Relaxed structures from a DFT study of W on Si's site in SiC (F-43m)

They can include metastable forms and reference structures, such as a clean host or a free molecule. Learned potentials proposed many of the starting structures, and made any amorphous part.

A periodic cell (C128Si127W, charge +2), relaxed in HSE06:
256
Lattice="-8.6976 8.6976 8.6976 8.6976 -8.6976 8.6976 8.6976 8.6976 -8.6976" pbc="T T T"
C 7.61 7.611 -7.61
Si 6.523 8.698 -6.523
C 7.61 5.437 -5.437
C 5.435 7.611 -5.437
Si 6.523 6.525 -4.351
Si 6.522 10.87 -4.351
Si 10.862 6.522 -4.348
Si 4.353 8.697 -4.348
Si 8.693 8.699 -4.348
C 3.261 3.261 -3.262
C 7.61 3.263 -3.264
C 11.959 3.261 -3.262
C 5.435 5.438 -3.263
C 9.784 5.436 -3.262
C 3.264 7.61 -3.26
C 7.61 7.611 -3.262
C 5.436 9.784 -3.262
C 3.261 11.959 -3.262
Si 2.177 4.346 -2.171
Si 6.527 4.359 -2.184
Si 10.875 4.352 -2.178
Si 4.352 6.523 -2.173
Si 8.697 6.527 -2.177
Si 2.184 8.693 -2.165
Si 6.523 8.698 -2.175
Si 4.348 10.868 -2.177
C 1.086 3.261 -1.087
C 5.432 3.268 -1.094
C 9.786 3.264 -1.089
C 14.133 3.26 -1.086
C 3.261 5.436 -1.087
C 7.61 5.439 -1.089
C 1.089 7.61 -1.085
C 5.436 7.611 -1.087
C 9.783 7.61 -1.086
C 3.263 9.785 -1.086
C 1.086 11.959 -1.087
C 5.435 11.957 -1.089
C 3.259 14.132 -1.089
Si 13.05 0.001 -0.001
Si 2.164 2.175 -0.001
Si 6.552 2.217 -0.043
Si 10.887 2.184 -0.01
Si -0.001 4.347 0.004
Si 4.347 4.358 -0.001
Si 8.707 4.364 -0.01
Si 2.176 6.523 0.004
Si 6.524 6.528 -0.001
Si 0 8.697 0.004
Si 4.35 8.697 0.001
Si 2.172 10.868 0
Si 6.522 10.868 -0.001
Si 4.338 13.031 -0.01
Si 2.158 15.211 -0.01
C 11.959 -1.087 1.087
C 1.086 1.087 1.087
C 5.399 1.124 1.051
C 9.792 1.09 1.084
C 14.133 1.087 1.087
C -1.088 3.261 1.088
C 3.254 3.268 1.084
C 7.612 3.269 1.084
C 11.961 3.264 1.087
C 1.085 5.438 1.087
C 5.435 5.437 1.087
C 9.786 5.439 1.087
C -1.088 7.611 1.087
C 3.262 7.611 1.088
C 7.61 7.61 1.087
C 1.086 9.784 1.087
C 5.436 9.785 1.087
C -1.088 11.959 1.087
C 3.259 11.957 1.087
C 1.084 14.132 1.087
Si 8.74 2.217 2.144
Si 13.05 -2.175 2.175
Si 2.159 0 2.174
W 6.523 0 2.174
Si 10.886 0 2.174
Si -0.005 2.175 2.175
Si 4.305 2.217 2.204
Si 13.05 2.175 2.173
Si -2.175 4.349 2.174
Si 2.164 4.359 2.179
Si 6.523 4.364 2.174
Si 10.881 4.359 2.17
Si -0.002 6.525 2.175
Si 4.347 6.528 2.175
Si 8.698 6.528 2.173
Si -2.175 8.698 2.174
Si 2.174 8.698 2.174
Si 6.523 8.698 2.174
Si -0.002 10.87 2.173
Si 4.347 10.868 2.173
Si -2.175 13.046 2.174
Si 2.164 13.037 2.17
Si -0.005 15.22 2.173
C 1.086 -1.087 3.262
C 5.399 -1.124 3.298
C 9.792 -1.09 3.264
C -1.088 1.087 3.261
C 3.254 1.09 3.264
C 7.646 1.124 3.298
C 11.959 1.087 3.262
C -3.262 3.261 3.261
C 1.084 3.264 3.261
C 5.433 3.269 3.264
C 9.791 3.268 3.265
C -1.088 5.437 3.261
C 3.259 5.439 3.261
C 7.61 5.437 3.262
C -3.262 7.611 3.261
C 1.086 7.611 3.261
C 5.436 7.61 3.261
C -1.088 9.784 3.261
C 3.262 9.784 3.261
C -3.262 11.959 3.261
C 1.085 11.958 3.262
C 3.254 14.127 3.265
Si 10.881 2.175 4.349
Si 13.046 4.347 4.345
Si -0.004 4.351 4.348
Si 8.698 4.358 4.349
Si -2.176 6.522 4.344
Si 2.172 6.527 4.348
Si 6.522 6.528 4.349
Si 10.869 6.523 4.345
Si 0 8.699 4.344
Si 4.35 8.698 4.347
Si 8.695 8.697 4.347
Si -2.174 10.873 4.344
Si 2.176 10.872 4.345
Si 6.524 10.868 4.349
Si -4.346 13.044 4.348
Si -0.001 13.048 4.345
Si 4.347 13.037 4.349
Si 6.552 -2.217 4.391
Si 10.887 -2.184 4.359
Si 4.305 0.03 4.391
Si 8.74 -0.03 4.391
Si 2.158 2.184 4.359
Si 6.493 2.217 4.391
Si 4.338 4.364 4.359
C 7.61 -5.439 5.438
C 5.432 -3.268 5.443
C 9.786 -3.264 5.438
C 3.254 -1.09 5.443
C 7.613 -1.09 5.443
C 1.084 1.087 5.438
C 5.433 1.09 5.443
C 9.791 1.09 5.443
C -1.088 3.26 5.434
C 3.259 3.264 5.438
C 7.613 3.268 5.443
C -3.262 5.434 5.433
C 1.086 5.436 5.436
C 5.435 5.438 5.438
C 9.784 5.436 5.436
C -1.088 7.61 5.435
C 3.263 7.61 5.434
C 7.609 7.611 5.435
C -3.262 9.785 5.435
C 1.089 9.785 5.433
C 5.436 9.784 5.435
Si 6.527 -4.359 6.533
Si 4.347 -2.175 6.533
Si 8.707 -2.184 6.538
Si 2.164 0.005 6.533
Si 6.523 0 6.538
Si -0.004 2.174 6.525
Si 4.338 2.184 6.538
Si 8.698 2.175 6.533
Si -2.18 4.339 6.513
Si 10.868 4.346 6.52
Si 2.171 4.352 6.526
Si 6.518 4.359 6.533
Si -4.359 6.513 6.508
Si 0 6.522 6.513
Si 4.348 6.527 6.525
Si 8.693 6.523 6.521
Si -2.175 8.698 6.508
Si 2.184 8.702 6.513
Si 6.523 8.698 6.523
Si -4.35 10.873 6.513
Si 0.009 10.882 6.508
Si 4.352 10.872 6.521
C 7.61 -7.611 7.611
C 3.261 -3.261 7.61
C 7.61 -3.264 7.613
C 5.435 -1.087 7.611
C -1.088 1.087 7.611
C 3.259 1.087 7.613
C 7.61 1.087 7.611
C 1.086 3.261 7.611
C 5.435 3.264 7.613
C -1.085 5.429 7.604
C 3.261 5.436 7.611
C 7.61 5.438 7.612
C -3.265 7.608 7.603
C 1.093 7.607 7.604
C 5.436 7.611 7.611
C 9.782 7.61 7.608
C -5.443 9.788 7.604
C -1.085 9.787 7.603
C 3.264 9.785 7.608
Si 6.523 -6.525 8.699
Si 4.352 -4.347 8.698
Si 2.176 -2.171 8.698
Si 6.524 -2.175 8.702
Si -0.002 0.001 8.699
Si 4.347 0.001 8.702
Si 2.172 2.174 8.701
Si 6.522 2.175 8.702
Si 0 4.339 8.697
Si 8.693 4.347 8.698
Si 4.348 4.351 8.701
Si -2.205 6.48 8.655
Si 2.183 6.522 8.697
Si 6.522 6.525 8.699
Si -4.392 8.668 8.655
Si 0.042 8.727 8.655
Si 8.693 8.697 8.697
C -1.051 7.574 9.748
C 5.436 -3.261 9.785
C 3.262 -1.087 9.785
C 1.086 1.087 9.785
C 5.436 1.087 9.785
C -1.088 3.261 9.785
C 3.263 3.26 9.784
C -3.265 5.429 9.782
C 1.093 5.429 9.782
C 5.436 5.437 9.785
C -5.444 7.608 9.782
Si -4.392 6.48 10.842
Si 4.35 -2.173 10.871
Si 2.174 0 10.872
Si 0 2.17 10.873
Si 4.35 2.173 10.873
Si -2.175 4.334 10.872
Si 2.184 4.339 10.877
Si 0.042 6.48 10.902
C 3.263 -3.26 11.959
C 1.086 -1.087 11.959
C -1.088 1.087 11.959
C 3.262 1.087 11.959
C -3.262 3.261 11.959
C 1.089 3.259 11.959
C -1.085 5.429 11.962
C 3.264 5.434 11.959
Si 4.347 -0.001 13.042
Si 2.176 2.171 13.046
Si 0.009 4.333 13.056
C 3.259 -1.087 14.131
C 1.085 1.087 14.132
Si 2.164 -0.005 15.211
Si -0.001 2.171 15.223

A periodic cell (C128Si127W, charge +1, net moment 1 μB), relaxed in HSE06:
256
Lattice="-8.6976 8.6976 8.6976 8.6976 -8.6976 8.6976 8.6976 8.6976 -8.6976" pbc="T T T"
Si 8.708 6.499 -6.499
C 7.604 5.431 -5.431
Si 4.349 4.35 -4.35
Si 8.699 4.344 -4.344
Si 6.518 6.524 -4.343
C 3.263 3.262 -3.262
C 7.611 3.261 -3.261
C 11.955 3.263 -3.264
C 5.435 5.436 -3.261
C 9.783 5.436 -3.262
C 3.255 7.61 -3.256
C 7.609 7.611 -3.263
C 5.434 9.784 -3.261
C 3.263 11.958 -3.262
Si 4.363 2.181 -2.181
Si 8.698 2.174 -2.174
Si 13.034 2.177 -2.177
Si 10.869 4.35 -2.173
Si 2.179 4.356 -2.18
Si 6.527 4.351 -2.175
Si 4.348 6.525 -2.174
Si 8.698 6.524 -2.174
Si 2.171 8.698 -2.171
Si 6.522 8.698 -2.173
Si 4.349 10.871 -2.172
Si 2.179 13.04 -2.174
C 3.274 1.092 -1.092
C 7.611 1.087 -1.087
C 11.955 1.088 -1.088
C 16.227 1.135 -1.135
C 1.088 3.263 -1.088
C 5.442 3.265 -1.088
C 9.784 3.262 -1.087
C 14.113 3.276 -1.09
C 3.263 5.436 -1.087
C 7.612 5.438 -1.088
C 1.086 7.609 -1.085
C 5.436 7.611 -1.087
C 3.261 9.785 -1.087
C 1.088 11.961 -1.087
W 0 0 0
Si 4.36 0 0
Si 8.697 0 0
Si 13.035 0 0
Si 2.216 2.212 -0.015
Si 6.527 2.176 -0.001
Si 10.868 2.176 0.001
Si 15.179 2.212 0.015
Si 0 4.354 0
Si 4.362 4.36 -0.002
Si 8.697 4.35 0
Si 13.033 4.36 0.002
Si 2.175 6.524 -0.001
Si 6.526 6.527 -0.001
Si 0 8.697 0
Si 4.349 8.697 0
Si 2.175 10.871 0
Si 0 13.041 0
C 3.274 -1.092 1.092
C 7.611 -1.087 1.087
C 11.956 -1.088 1.088
C 16.227 -1.135 1.135
C 1.168 1.135 1.135
C 5.439 1.088 1.088
C 9.784 1.087 1.087
C 14.121 1.092 1.092
C -1.088 3.263 1.088
C 3.282 3.276 1.09
C 7.611 3.262 1.087
C 11.953 3.265 1.088
C 1.088 5.434 1.087
C 5.442 5.441 1.088
C 9.783 5.438 1.088
C -1.086 7.609 1.085
C 3.261 7.61 1.086
C 7.611 7.612 1.088
C 1.086 9.786 1.085
C 5.436 9.784 1.087
C 3.263 11.959 1.087
C 1.088 14.132 1.088
Si 4.363 -2.181 2.181
Si 8.698 -2.174 2.174
Si 13.034 -2.177 2.177
Si 2.216 -0.015 2.212
Si 6.527 -0.001 2.176
Si 10.868 0 2.176
Si 15.178 0.015 2.212
Si -0.011 2.199 2.199
Si 4.361 2.177 2.177
Si 8.697 2.174 2.174
Si 13.032 2.181 2.181
Si 6.526 4.35 2.173
Si -2.18 4.356 2.179
Si 2.179 4.355 2.174
Si 10.868 4.351 2.175
Si 0 6.524 2.173
Si 4.349 6.524 2.172
Si 8.697 6.524 2.173
Si -2.171 8.698 2.171
Si 2.171 8.697 2.171
Si 6.522 8.697 2.173
Si 0 10.871 2.173
Si 4.348 10.87 2.174
Si 2.179 13.039 2.179
C 3.263 -3.262 3.262
C 7.611 -3.262 3.261
C 11.955 -3.264 3.264
C 1.088 -1.089 3.263
C 5.442 -1.088 3.265
C 9.784 -1.088 3.263
C 14.113 -1.09 3.277
C -1.088 1.088 3.263
C 3.282 1.09 3.277
C 7.611 1.087 3.263
C 11.953 1.088 3.265
C -3.263 3.262 3.262
C 1.093 3.266 3.267
C 5.44 3.263 3.264
C 9.784 3.261 3.261
C -1.086 5.436 3.261
C 3.263 5.437 3.262
C 7.612 5.436 3.262
C -3.255 7.61 3.256
C 1.086 7.61 3.259
C 5.434 7.611 3.261
C -1.086 9.785 3.259
C 3.255 9.785 3.256
C 7.609 9.784 3.263
C -3.263 11.958 3.262
C 1.086 11.959 3.261
Si 8.699 -4.344 4.344
Si 10.869 -2.173 4.35
Si 6.526 2.173 4.35
Si -4.35 4.35 4.35
Si 4.348 4.347 4.348
Si 8.696 4.344 4.344
Si -2.172 6.524 4.348
Si 2.171 6.523 4.346
Si 6.518 6.518 4.342
Si -4.335 8.7 4.338
Si 0 8.697 4.347
Si 4.335 8.695 4.338
Si -2.171 10.872 4.346
Si 2.172 10.871 4.348
Si 6.518 10.871 4.343
Si 4.349 -4.35 4.35
Si 2.179 -2.18 4.356
Si 6.527 -2.175 4.351
Si 0 0 4.354
Si 4.363 -0.003 4.36
Si 8.697 0 4.351
Si 13.032 0.002 4.36
Si -2.18 2.179 4.356
Si 2.179 2.174 4.355
Si 10.868 2.175 4.351
Si -0.002 4.353 4.353
C 7.604 -5.431 5.431
C 5.435 -3.261 5.436
C 9.783 -3.262 5.437
C 3.263 -1.087 5.437
C 7.612 -1.088 5.438
C 1.088 1.086 5.434
C 5.442 1.088 5.442
C 9.783 1.088 5.438
C -1.086 3.261 5.436
C 3.263 3.262 5.437
C 7.612 3.262 5.437
C -3.257 5.434 5.434
C 1.086 5.436 5.436
C 5.434 5.435 5.436
C 9.791 5.431 5.431
C -5.416 7.608 5.421
C -1.086 7.61 5.435
C 3.256 7.609 5.433
C 7.609 7.609 5.434
C -3.256 9.786 5.433
C 1.086 9.785 5.435
C 5.416 9.787 5.421
Si 8.708 -6.499 6.499
Si 6.518 -4.343 6.524
Si 4.348 -2.174 6.525
Si 8.698 -2.174 6.525
Si 2.175 -0.001 6.525
Si 6.526 -0.001 6.527
Si 0 2.173 6.524
Si 4.349 2.172 6.524
Si 8.697 2.173 6.525
Si -2.172 4.348 6.524
Si 2.171 4.346 6.523
Si 6.518 4.342 6.518
Si -4.337 6.521 6.521
Si -0.001 6.523 6.524
Si 4.335 6.516 6.516
Si 8.687 6.499 6.499
Si -6.481 8.713 6.486
Si -2.17 8.698 6.522
Si 2.17 8.697 6.522
Si 6.481 8.682 6.486
C 3.255 -3.256 7.61
C 7.609 -3.263 7.611
C 1.086 -1.086 7.61
C 5.436 -1.088 7.611
C -1.086 1.085 7.61
C 3.261 1.086 7.61
C 7.611 1.088 7.612
C -3.256 3.256 7.61
C 1.086 3.259 7.61
C 5.434 3.261 7.611
C -5.416 5.421 7.608
C -1.086 5.435 7.61
C 3.256 5.433 7.61
C 7.609 5.434 7.609
C -7.53 7.563 7.563
C -3.258 7.61 7.61
C 1.086 7.61 7.61
C 5.423 7.605 7.606
Si 2.171 -2.171 8.698
Si 6.522 -2.173 8.698
Si 0 0 8.698
Si 4.349 0 8.698
Si -2.171 2.171 8.698
Si 2.171 2.171 8.697
Si 6.522 2.173 8.697
Si -4.335 4.338 8.7
Si 0 4.347 8.698
Si 4.335 4.338 8.695
Si -6.481 6.486 8.713
Si -2.17 6.522 8.698
Si 2.17 6.522 8.697
Si 6.481 6.486 8.683
C 5.434 -3.261 9.784
C 3.261 -1.087 9.785
C 1.086 1.085 9.786
C 5.436 1.087 9.784
C -1.086 3.259 9.785
C 3.255 3.256 9.785
C 7.609 3.263 9.784
C -3.256 5.433 9.786
C 1.086 5.435 9.785
C 5.416 5.421 9.788
Si 4.349 -2.172 10.871
Si 2.175 0 10.871
Si 0 2.173 10.871
Si 4.348 2.173 10.87
Si -2.171 4.346 10.873
Si 2.172 4.348 10.871
Si 6.518 4.343 10.872
C 3.263 -3.262 11.958
C 1.088 -1.087 11.961
C 3.263 1.087 11.959
C -3.263 3.262 11.958
C 1.086 3.261 11.959
Si 2.179 -2.174 13.04
Si 0 0 13.041
Si 2.179 2.179 13.039
C 1.088 1.088 14.132

A periodic cell (C128Si127W, net moment 2 μB), relaxed in HSE06:
256
Lattice="-8.6976 8.6976 8.6976 8.6976 -8.6976 8.6976 8.6976 8.6976 -8.6976" pbc="T T T"
C 7.528 7.528 -7.528
Si 8.695 6.495 -6.495
Si 6.495 8.695 -6.495
C 7.605 5.415 -5.415
C 5.415 7.605 -5.415
Si 4.347 4.347 -4.348
Si 8.697 4.338 -4.338
Si 6.519 6.519 -4.342
Si 4.338 8.697 -4.338
C 3.261 3.261 -3.261
C 7.61 3.255 -3.255
C 11.955 3.264 -3.264
C 5.433 5.433 -3.257
C 9.784 5.435 -3.26
C 3.254 7.61 -3.255
C 7.609 7.61 -3.262
C 5.434 9.784 -3.26
C 3.264 11.955 -3.264
Si 4.352 2.176 -2.176
Si 8.697 2.171 -2.171
Si 13.039 2.178 -2.178
Si 6.524 4.347 -2.173
Si 10.87 4.35 -2.173
Si 2.176 4.352 -2.176
Si 4.347 6.524 -2.173
Si 8.697 6.523 -2.174
Si 2.17 8.697 -2.171
Si 6.523 8.697 -2.174
Si 4.35 10.87 -2.173
Si 2.178 13.04 -2.178
C 3.264 1.089 -1.089
C 7.609 1.085 -1.085
C 11.959 1.087 -1.088
C 1.088 3.264 -1.089
C 5.437 3.262 -1.086
C 9.784 3.261 -1.086
C 3.262 5.437 -1.086
C 7.611 5.436 -1.087
C 1.085 7.61 -1.085
C 5.436 7.611 -1.087
C 3.261 9.785 -1.086
C 1.087 11.96 -1.088
W -0.001 0 0
Si 4.348 0 0
Si 8.697 0 0
Si 13.046 0 0
Si 2.202 2.202 0.003
Si 6.523 2.174 0
Si 10.872 2.174 0
Si 0 4.349 0
Si 8.697 4.349 0
Si 4.359 4.359 0
Si 2.174 6.523 0
Si 6.526 6.526 0
Si 0 8.697 0
Si 4.348 8.697 0
Si 2.174 10.872 0
Si 0 13.046 0
C 3.264 -1.089 1.089
C 7.609 -1.086 1.086
C 11.959 -1.088 1.088
C 5.435 1.087 1.088
C 9.785 1.085 1.086
C 14.13 1.089 1.089
C -1.089 3.264 1.089
C 3.282 3.282 1.092
C 7.61 3.261 1.087
C 11.957 3.262 1.087
C 1.087 5.435 1.088
C 5.442 5.442 1.087
C 9.784 5.436 1.087
C -1.086 7.61 1.086
C 3.261 7.61 1.087
C 7.612 7.612 1.088
C 1.085 9.785 1.086
C 5.436 9.784 1.087
C -1.088 11.96 1.088
C 3.262 11.957 1.087
C 1.088 14.13 1.089
C 1.169 1.169 1.169
Si 4.352 -2.176 2.176
Si 8.697 -2.171 2.171
Si 13.039 -2.179 2.179
Si 2.202 0.002 2.203
Si 6.523 0 2.174
Si 10.872 0 2.174
Si 0.002 2.202 2.203
Si 4.355 2.178 2.179
Si 8.697 2.171 2.171
Si 13.042 2.176 2.176
Si 6.524 4.35 2.174
Si 10.871 4.347 2.173
Si -2.177 4.352 2.176
Si 2.178 4.355 2.179
Si 0 6.523 2.174
Si 4.35 6.525 2.174
Si 8.697 6.523 2.175
Si -2.171 8.697 2.171
Si 2.17 8.697 2.171
Si 6.523 8.698 2.175
Si -0.001 10.872 2.174
Si 4.347 10.871 2.173
Si -2.179 13.04 2.179
Si 2.176 13.043 2.176
C 3.261 -3.262 3.261
C 7.61 -3.255 3.255
C 11.955 -3.265 3.264
C 1.088 -1.089 3.265
C 5.437 -1.087 3.263
C 9.785 -1.087 3.261
C -1.089 1.089 3.265
C 3.282 1.092 3.283
C 7.61 1.086 3.261
C 11.957 1.086 3.263
C -3.262 3.261 3.261
C 1.091 3.282 3.283
C 5.44 3.264 3.264
C 9.784 3.255 3.255
C -1.087 5.437 3.263
C 3.264 5.44 3.264
C 7.611 5.435 3.26
C -3.255 7.61 3.255
C 1.086 7.61 3.261
C 5.434 7.611 3.26
C -1.087 9.785 3.261
C 3.254 9.784 3.255
C -3.265 11.955 3.264
C 1.086 11.957 3.263
Si 4.347 -4.348 4.348
Si 8.697 -4.339 4.338
Si 6.524 -2.173 4.348
Si 0 0 4.349
Si 8.697 0 4.349
Si 10.871 2.172 4.348
Si -4.348 4.347 4.348
Si 8.697 4.338 4.338
Si -2.173 6.524 4.348
Si 6.521 6.521 4.345
Si -4.339 8.697 4.338
Si 0 8.697 4.349
Si 4.338 8.698 4.338
Si 2.172 10.871 4.348
Si 2.176 -2.176 4.353
Si 10.87 -2.174 4.35
Si 4.359 0 4.36
Si -2.177 2.176 4.353
Si 2.178 2.178 4.356
Si 6.524 2.173 4.35
Si 4.35 4.35 4.35
Si 0 4.359 4.36
Si 2.173 6.525 4.35
Si -2.174 10.87 4.35
C 7.605 -5.415 5.415
C 5.433 -3.258 5.433
C 9.784 -3.26 5.435
C 3.262 -1.087 5.438
C 7.611 -1.088 5.437
C 1.087 1.087 5.436
C 5.442 1.087 5.443
C 9.784 1.087 5.437
C -1.087 3.262 5.438
C 3.264 3.264 5.44
C 7.611 3.26 5.435
C -3.258 5.433 5.433
C 1.087 5.442 5.443
C 5.436 5.436 5.436
C 9.789 5.415 5.415
C -5.415 7.605 5.415
C -1.088 7.611 5.437
C 3.26 7.611 5.435
C 7.608 7.609 5.433
C -3.26 9.784 5.435
C 1.087 9.784 5.437
C 5.415 9.789 5.415
Si 8.695 -6.495 6.495
Si 6.519 -4.342 6.519
Si 4.347 -2.173 6.524
Si 8.697 -2.175 6.524
Si 2.174 0 6.523
Si 6.526 0 6.527
Si 0 2.174 6.523
Si 4.35 2.173 6.525
Si 8.697 2.174 6.524
Si -2.173 4.347 6.524
Si 2.173 4.35 6.525
Si 6.521 4.345 6.522
Si -4.343 6.519 6.519
Si -0.001 6.526 6.527
Si 4.345 6.521 6.522
Si 8.7 6.495 6.495
Si -6.495 8.695 6.495
Si -2.175 8.697 6.524
Si 2.174 8.698 6.524
Si 6.494 8.7 6.495
C 7.528 -7.529 7.529
C -7.529 7.528 7.529
C 5.414 -5.415 7.606
C 3.254 -3.255 7.611
C 7.609 -3.262 7.61
C 1.085 -1.086 7.61
C 5.436 -1.088 7.611
C -1.086 1.085 7.61
C 3.261 1.086 7.61
C 7.612 1.087 7.612
C -3.255 3.255 7.611
C 1.086 3.261 7.61
C 5.434 3.26 7.611
C -5.415 5.415 7.606
C -1.088 5.436 7.611
C 3.26 5.435 7.611
C 7.608 5.433 7.609
C -3.263 7.61 7.61
C 1.087 7.612 7.612
C 5.433 7.609 7.609
Si 6.494 -6.495 8.695
Si 4.338 -4.339 8.698
Si 2.17 -2.171 8.698
Si 6.523 -2.175 8.698
Si 0 0 8.698
Si 4.348 0 8.698
Si -2.171 2.171 8.698
Si 2.17 2.171 8.698
Si 6.523 2.174 8.698
Si -4.339 4.338 8.698
Si 0 4.349 8.698
Si 4.338 4.338 8.698
Si -6.495 6.495 8.695
Si -2.175 6.523 8.698
Si 2.174 6.523 8.698
Si 6.495 6.495 8.7
C 5.434 -3.26 9.784
C 3.261 -1.087 9.785
C 1.085 1.085 9.786
C 5.436 1.087 9.784
C -1.087 3.261 9.785
C 3.254 3.255 9.785
C -3.26 5.435 9.784
C 1.087 5.436 9.784
C 5.415 5.415 9.79
Si 4.35 -2.174 10.871
Si 2.174 0 10.872
Si -0.001 2.174 10.872
Si 4.347 2.172 10.871
Si -2.174 4.35 10.871
Si 2.172 4.347 10.871
C 3.264 -3.265 11.955
C 1.087 -1.088 11.96
C -1.088 1.087 11.96
C 3.262 1.086 11.958
C -3.265 3.264 11.955
C 1.086 3.262 11.958
Si 2.178 -2.179 13.04
Si 0 0 13.047
Si -2.179 2.178 13.04
Si 2.176 2.176 13.043
C 1.088 1.089 14.131
